Relaxed structures from a DFT study of one Hf atom on free-standing monolayer 1H-WS2 with two neighbouring empty S columns

They can include metastable forms and reference structures, such as a clean host or a free molecule. Learned potentials proposed many of the starting structures, and made any amorphous part.

A slab (HfS50W27), relaxed in r2SCAN+rVV10:
78
Lattice="14.2655 8.2362 0 -14.2655 8.2362 0 0 0 17" pbc="T T F"
S -2.333 4.146 6.745
S 0.75 4.007 6.822
S -5.553 4.108 6.812
S 3.938 4.066 6.842
S 7.139 4.121 6.842
S 2.38 6.823 6.832
S -10.418 6.88 6.847
S -7.168 6.869 6.83
S -3.966 6.879 6.808
S -0.778 6.864 6.812
S 5.562 6.852 6.845
S 8.781 6.877 6.843
S -12.029 9.463 6.839
S -8.759 9.598 6.843
S -5.552 9.624 6.831
S -2.357 9.639 6.814
S 0.807 9.616 6.819
S 3.964 9.61 6.833
S 7.157 9.607 6.837
S 10.352 9.578 6.774
S -3.918 12.386 6.828
S -0.718 12.443 6.811
S 2.335 12.434 6.814
S 5.529 12.359 6.835
S -2.235 15.176 6.768
W -2.34 2.29 8.277
W -3.952 5.026 8.347
W -0.565 15.859 8.283
W 0.665 2.137 8.383
W -7.139 5.033 8.385
W -0.789 5.002 8.352
W 2.348 4.972 8.387
W 5.538 5.013 8.4
W -12.06 7.68 8.405
W -8.764 7.776 8.4
W -5.556 7.781 8.381
W -2.368 7.79 8.367
W 0.801 7.773 8.379
W 3.962 7.767 8.395
W 7.171 7.778 8.398
W 10.422 7.8 8.37
W -10.369 10.47 8.399
W -7.146 10.522 8.396
W -3.941 10.545 8.382
W 5.554 10.523 8.394
W 8.768 10.519 8.377
W -0.762 10.559 8.373
W 2.369 10.551 8.381
W -5.511 13.281 8.393
W -2.298 13.332 8.364
W 3.922 13.292 8.392
W 0.806 13.449 8.358
S 0.726 3.992 9.933
S -5.527 4.119 9.926
S -2.354 4.056 9.895
S 3.929 4.074 9.95
S -0.791 6.847 9.921
S 2.366 6.826 9.944
S -7.151 6.865 9.947
S -3.953 6.856 9.923
S 8.802 6.883 9.937
S -5.539 9.616 9.942
S -2.35 9.63 9.934
S 0.8 9.617 9.936
S 3.953 9.617 9.947
S 7.172 9.615 9.947
S -3.898 12.389 9.934
S -0.711 12.446 9.922
S 2.311 12.433 9.935
S 5.534 12.362 9.947
S -10.413 6.87 9.961
S 5.561 6.856 9.952
S -12.047 9.494 9.972
S -8.756 9.602 9.954
S 10.454 9.603 9.96
S -7.119 12.358 9.953
S -2.131 15.181 9.973
Hf -1.096 1.075 10.255

A slab (HfS50W27, net moment 2 μB), relaxed in r2SCAN+rVV10:
78
Lattice="14.2655 8.2362 0 -14.2655 8.2362 0 0 0 17" pbc="T T F"
S -2.251 15.117 6.748
S -2.322 4.103 6.821
S 0.766 4.111 6.79
S -0.781 6.884 6.832
S 2.415 6.856 6.846
S -2.372 9.614 6.834
S 0.831 9.607 6.836
S -3.937 12.352 6.84
S -0.729 12.37 6.803
S 2.354 12.405 6.844
S -5.531 4.096 6.881
S 3.962 4.065 6.876
S -10.446 6.888 6.901
S -7.183 6.863 6.885
S -3.976 6.861 6.852
S 5.601 6.859 6.881
S 8.817 6.889 6.888
S -12.062 9.505 6.863
S -8.789 9.601 6.899
S -5.573 9.606 6.871
S 4.007 9.616 6.866
S 7.212 9.612 6.892
S 10.481 9.612 6.878
S -7.119 12.35 6.88
S 5.538 12.364 6.89
W -0.49 15.68 8.226
W -2.176 2.311 8.406
W 0.637 2.309 8.351
W 3.864 2.251 8.447
W -7.132 5.03 8.442
W -3.936 5.026 8.41
W -0.774 5.041 8.385
W 2.378 5.014 8.4
W 5.557 5.019 8.436
W -12.111 7.73 8.449
W -5.565 7.772 8.427
W -2.372 7.786 8.399
W 0.816 7.778 8.397
W 3.994 7.777 8.423
W 7.206 7.779 8.443
W 10.48 7.787 8.413
W -7.157 10.518 8.441
W -3.95 10.526 8.41
W -0.763 10.52 8.388
W 2.393 10.535 8.409
W 5.586 10.524 8.441
W 8.821 10.51 8.447
W -5.495 13.273 8.424
W -2.304 13.268 8.367
W 3.911 13.29 8.439
W 0.761 13.351 8.377
W -8.789 7.778 8.451
S 0.767 4.076 9.945
S -0.73 12.379 9.946
S -5.509 4.113 9.986
S -2.318 4.099 9.961
S 3.936 4.095 9.98
S 2.39 6.849 9.966
S -10.448 6.879 10
S -7.164 6.866 9.997
S -3.951 6.861 9.971
S -0.778 6.873 9.954
S 5.587 6.861 9.989
S 8.846 6.877 9.974
S -8.783 9.606 9.998
S -5.546 9.61 9.981
S -2.353 9.616 9.961
S 0.814 9.606 9.957
S 3.98 9.615 9.983
S 7.208 9.61 10
S 10.536 9.594 10.006
S -7.107 12.359 9.99
S -3.896 12.365 9.961
S 2.314 12.401 9.971
S 5.533 12.363 9.993
S -2.068 15.123 9.953
S 2.088 1.272 10.054
Hf -0.632 0.839 10.252

A slab (HfS50W27, net moment 2 μB), relaxed in r2SCAN+rVV10:
78
Lattice="14.2655 8.2362 0 -14.2655 8.2362 0 0 0 17" pbc="T T F"
S -13.267 8.802 6.721
S 0.767 4.115 6.826
S -2.271 15.121 6.777
S -5.539 4.126 6.945
S -2.347 4.148 6.884
S 2.413 6.845 6.924
S -10.437 6.91 6.945
S -3.987 6.895 6.917
S -0.785 6.907 6.894
S 8.812 6.905 6.945
S -5.584 9.637 6.942
S -2.372 9.636 6.899
S 0.833 9.611 6.899
S 4.01 9.608 6.927
S 7.212 9.625 6.949
S -3.917 12.379 6.911
S -0.708 12.378 6.871
S 2.376 12.391 6.901
S 5.546 12.371 6.946
S 3.942 4.024 6.987
S 7.141 4.126 6.962
S -7.195 6.895 6.961
S 5.598 6.854 6.951
S -8.842 9.627 7.012
S 10.486 9.667 6.952
W -0.384 15.717 8.166
W 0.412 2.326 8.341
W -0.793 5.069 8.449
W -2.259 13.303 8.424
W 0.824 13.316 8.448
W -2.203 2.426 8.514
W -7.137 5.048 8.506
W 2.373 4.999 8.482
W 5.553 5.031 8.525
W -3.954 5.069 8.482
W -12.101 7.578 8.508
W -8.807 7.798 8.532
W -5.569 7.805 8.497
W -2.376 7.81 8.464
W 0.814 7.787 8.463
W 3.995 7.777 8.492
W 7.206 7.795 8.504
W 10.479 7.815 8.459
W -7.159 10.533 8.528
W -3.945 10.55 8.475
W -0.756 10.532 8.453
W 2.405 10.528 8.473
W 5.586 10.527 8.498
W 8.806 10.539 8.513
W -5.487 13.296 8.488
W 3.924 13.29 8.498
W 3.906 2.288 8.635
S 2.033 1.264 9.965
S 0.739 4.062 9.992
S 2.383 6.85 10.032
S -3.96 6.9 10.041
S -0.782 6.895 10.022
S 8.853 6.902 10.028
S -2.351 9.639 10.027
S 0.818 9.612 10.022
S 3.987 9.613 10.048
S -3.87 12.4 10.015
S -0.708 12.389 10.015
S 2.349 12.382 10.049
S -2.091 15.168 9.981
S -5.524 4.138 10.055
S 3.938 4.146 10.112
S 7.174 4.147 10.065
S -2.342 4.182 10.065
S -10.425 6.855 10.098
S -7.167 6.884 10.061
S 5.595 6.879 10.061
S -8.749 9.611 10.129
S -5.536 9.637 10.056
S 7.202 9.624 10.062
S 10.495 9.618 10.068
S 5.539 12.364 10.055
Hf -0.541 0.758 10.279

A slab (HfS50W27, net moment 2 μB), relaxed in r2SCAN+rVV10:
78
Lattice="14.2655 8.2362 0 -14.2655 8.2362 0 0 0 17" pbc="T T F"
S 1.802 1.043 6.779
S -2.358 4.102 6.849
S 0.71 4.112 6.8
S -10.37 6.812 6.83
S 2.37 12.381 6.841
S -2.22 15.17 6.849
S 3.88 4.006 6.889
S -5.533 4.109 6.883
S 7.127 4.114 6.876
S 2.372 6.836 6.865
S 5.565 6.834 6.874
S -7.177 6.87 6.882
S -3.979 6.882 6.87
S -0.811 6.904 6.857
S 8.821 6.897 6.906
S -8.864 9.586 6.9
S -5.581 9.629 6.876
S 0.798 9.622 6.862
S 3.981 9.595 6.866
S 7.199 9.597 6.88
S 10.458 9.628 6.915
S -2.37 9.66 6.864
S 5.57 12.325 6.867
S -3.9 12.41 6.892
S -0.716 12.45 6.88
W -0.186 16.283 7.465
W -2.181 2.352 8.437
W 0.469 2.382 8.365
W -7.135 5.027 8.437
W -3.955 5.042 8.431
W 2.321 4.983 8.42
W 5.512 4.989 8.423
W -0.815 5.063 8.418
W -11.996 7.468 8.397
W -8.806 7.755 8.441
W -5.576 7.79 8.431
W -2.389 7.818 8.425
W 0.79 7.784 8.421
W 3.966 7.756 8.423
W 7.175 7.767 8.434
W -7.197 10.514 8.427
W 2.387 10.529 8.42
W 5.58 10.499 8.431
W -3.96 10.557 8.427
W -0.763 10.568 8.424
W 3.964 13.24 8.425
W -5.518 13.284 8.437
W -2.276 13.342 8.447
W 0.924 13.41 8.394
W 3.765 2.183 8.45
W 10.448 7.818 8.475
W 8.786 10.524 8.45
Hf 13.859 8.297 9.902
S 1.997 1.163 9.972
S 3.888 4.028 9.967
S -5.533 4.121 9.996
S -2.351 4.115 10.001
S 0.711 4.086 10.009
S 7.116 4.111 9.979
S -10.396 6.8 10.04
S 2.368 6.833 9.977
S 5.554 6.83 9.977
S -7.174 6.871 9.992
S -3.973 6.886 9.988
S -0.806 6.899 9.986
S 8.781 6.884 9.987
S -8.847 9.599 9.976
S -5.58 9.631 9.98
S 0.801 9.621 9.98
S 3.971 9.593 9.983
S 7.182 9.593 9.996
S 10.462 9.643 10.01
S -2.367 9.658 9.985
S 5.559 12.326 9.994
S -3.913 12.385 9.98
S 2.358 12.389 9.985
S -0.678 12.454 9.97
S -2.377 15.069 10.221

A slab (HfS50W27), relaxed in r2SCAN+rVV10:
78
Lattice="14.2655 8.2362 0 -14.2655 8.2362 0 0 0 17" pbc="T T F"
Hf -1.366 0.981 6.652
S -13.29 8.748 6.93
S -2.213 15.101 6.96
S -0.769 6.866 7.139
S 8.795 6.89 7.136
S -2.363 9.618 7.135
S 0.825 9.612 7.137
S 3.976 9.623 7.145
S 7.164 9.636 7.149
S 10.395 9.65 7.104
S -3.931 12.364 7.132
S -0.733 12.385 7.108
S 2.332 12.44 7.134
S 0.806 3.978 7.17
S 3.943 4.046 7.211
S -2.334 4.093 7.151
S 7.145 4.127 7.173
S -5.544 4.153 7.164
S 2.402 6.817 7.162
S -7.176 6.905 7.188
S -3.966 6.871 7.161
S 5.579 6.864 7.16
S -10.401 6.969 7.181
S -8.798 9.627 7.223
S -5.562 9.623 7.171
S 5.531 12.398 7.161
W -0.465 15.674 8.562
W 0.59 2.213 8.735
W -2.271 2.33 8.747
W -3.943 5.037 8.723
W -0.764 5.027 8.7
W 2.377 4.979 8.739
W 5.559 5.038 8.733
W -7.14 5.059 8.726
W -11.999 7.831 8.735
W -5.552 7.794 8.731
W -2.36 7.789 8.704
W 0.816 7.777 8.7
W 3.983 7.783 8.711
W 7.194 7.799 8.7
W 10.444 7.811 8.658
W -7.141 10.538 8.743
W -3.939 10.544 8.705
W -0.766 10.535 8.688
W 5.558 10.545 8.706
W 2.386 10.557 8.699
W 8.764 10.551 8.705
W -5.492 13.295 8.7
W -2.313 13.307 8.664
W 3.912 13.326 8.705
W 0.744 13.381 8.675
W 3.929 2.283 8.828
W -8.775 7.812 8.764
S 8.841 6.909 10.233
S -0.74 12.409 10.242
S -2.11 15.199 10.197
S 2.201 1.344 10.282
S 0.731 4.036 10.293
S -5.533 4.124 10.279
S -2.299 4.145 10.31
S 3.97 4.128 10.335
S 7.175 4.155 10.279
S 2.389 6.849 10.27
S -10.431 6.885 10.307
S -7.151 6.882 10.297
S -3.944 6.875 10.277
S -0.767 6.871 10.258
S 5.594 6.891 10.269
S -8.731 9.635 10.348
S -5.526 9.634 10.285
S -2.348 9.629 10.261
S 0.816 9.622 10.251
S 3.97 9.631 10.264
S 7.176 9.633 10.26
S 10.422 9.598 10.253
S -3.891 12.398 10.252
S 2.33 12.433 10.257
S 5.517 12.384 10.264

A slab (HfS50W27, net moment 2 μB), relaxed in r2SCAN+rVV10:
78
Lattice="14.2655 8.2362 0 -14.2655 8.2362 0 0 0 17" pbc="T T F"
S -2.452 15.048 6.766
S -2.314 4.166 6.945
S -5.539 4.093 7.022
S -7.163 6.844 7.04
S -0.762 6.845 7.027
S 2.395 6.801 7.041
S 5.566 6.817 7.045
S -3.96 6.875 7.006
S 8.738 6.85 7.013
S -5.562 9.592 7.02
S -2.345 9.603 6.995
S 0.84 9.573 7.014
S 4.001 9.571 7.037
S 7.183 9.587 7.042
S 10.387 9.61 6.992
S -7.135 12.32 7.03
S -3.93 12.321 6.978
S 5.564 12.322 7.044
S -0.655 12.372 6.951
S 2.411 12.361 7.002
S 0.748 4.004 7.058
S 3.927 4.021 7.059
S -10.389 6.836 7.07
S -12.117 9.408 7.111
S -8.782 9.565 7.06
Hf -0.541 15.843 8.051
W -2.319 2.364 8.53
W 10.387 7.773 8.523
W -0.74 10.526 8.546
W -2.261 13.265 8.463
W 0.897 13.342 8.53
W -7.12 5.009 8.597
W -3.949 5.035 8.553
W -0.783 5.009 8.591
W 2.36 4.967 8.607
W 5.544 4.978 8.599
W -11.992 7.58 8.65
W -8.752 7.741 8.62
W 3.982 7.737 8.602
W 7.175 7.747 8.594
W -5.552 7.766 8.582
W -2.359 7.779 8.569
W 0.819 7.753 8.589
W -10.389 10.427 8.623
W -7.147 10.493 8.592
W -3.936 10.513 8.557
W 2.408 10.503 8.583
W 5.584 10.489 8.604
W 8.79 10.504 8.59
W 3.966 13.238 8.609
W -5.503 13.251 8.56
W 0.66 2.209 8.699
S -2.152 15.14 10.012
W -1.098 0.864 10.054
S -5.507 4.104 10.137
S -2.379 4.106 10.129
S 8.812 6.846 10.113
S -3.948 6.86 10.129
S -0.783 6.86 10.143
S -5.529 9.605 10.135
S -2.337 9.626 10.118
S 0.812 9.6 10.133
S -7.098 12.332 10.14
S -3.86 12.375 10.079
S -0.688 12.423 10.071
S 2.354 12.371 10.148
S 0.764 4.049 10.196
S 3.941 4.042 10.159
S -10.367 6.802 10.206
S -7.132 6.843 10.161
S 2.387 6.818 10.16
S 5.579 6.818 10.155
S -12.03 9.437 10.234
S -8.753 9.577 10.163
S 3.983 9.579 10.158
S 7.201 9.58 10.155
S 10.479 9.556 10.17
S 5.572 12.319 10.165
